Tetragonal CuAl2PTe2 from first principles

This crystal was derived from CuIn2PTe2 (I-4m2; itself a constructed crystal) by replacing In by Al.

Method
Our DFT code relaxed the cell in HSE06, with our DFT code's soft PAW datasets, plane waves to 420 eV, Gaussian smearing of 0.02 eV. A copy was also relaxed with r2SCAN (our DFT code), the hybrid HISS+SOC (our DFT code) and the machine-learned potential PET-OMAD-S.

Computing times, on virtual CPUs of a shared AMD EPYC server
Method | k-points | One run
HSE06 (our DFT code) | 6×6×6 | 59 s on 4 CPUs
r2SCAN (our DFT code) | 6×6×6 | 36 s on 1 CPU
revTPSS (VASP) | 6×6×6 | not given
HISS+SOC (our DFT code) | 4×4×4 | 3.9 min on 4 CPUs
PET-OMAD-S | n/a | under 1 s on 1 CPU
One run is the wall time to compute the 6-atom cell from scratch, at fixed geometry with those k-points, plus any analysis of its bands, orbitals and charges, which differs between methods. Semilocal runs correct the energies, forces and stresses of HISS+SOC (our DFT code) for a coarse k-mesh, and a single run's time leaves them out.

The formation energy's elemental references include orthorhombic P. HISS is a doubly range-separated hybrid on PBE, with exact exchange only at middle range.

Structure
The crystal is tetragonal (I-4m2). Its primitive cell in POSCAR format:
CuAl2PTe2
1.0
0 -4.1018 0
-4.1018 0 0
2.0509 -2.0509 -8.9139
P Cu Al Te
1 1 2 2
Direct
0.25 0.25 0.5
0 0 0
0.3224 0.6776 0.3553
0.6776 0.3224 0.6447
0.5867 0.9133 0.8266
0.9133 0.5867 0.1734

Al has 2 P at 2.42 and 2 Te at 2.61 Å; Cu has 4 Te at 2.57 Å.

Stability
At 0 K, HSE06 finds no imaginary vibration at the zone centre.

Properties
Property | Method and value
Band gap (eV) | HSE06 gives 1.55, r2SCAN gives 1.01, HISS+SOC gives 1.69
Formation energy (eV/atom) | HSE06 gives −0.546, r2SCAN gives −0.495, PET-OMAD-S gives −0.351
Volume per atom (Å³) | HSE06 gives 25.00, r2SCAN gives 24.88, HISS+SOC gives 24.78, PET-OMAD-S gives 24.58
Bulk modulus (GPa) | PET-OMAD-S gives 64
Harmonic-mean electron mass (m_e) | r2SCAN gives 0.296, HISS+SOC gives 0.335
Harmonic-mean hole mass (m_e) | r2SCAN gives 0.35, HISS+SOC gives 0.31
Shear modulus (GPa) | PET-OMAD-S gives 28
Debye temperature from elasticity (K) | PET-OMAD-S gives 285

In HSE06 the gap is direct.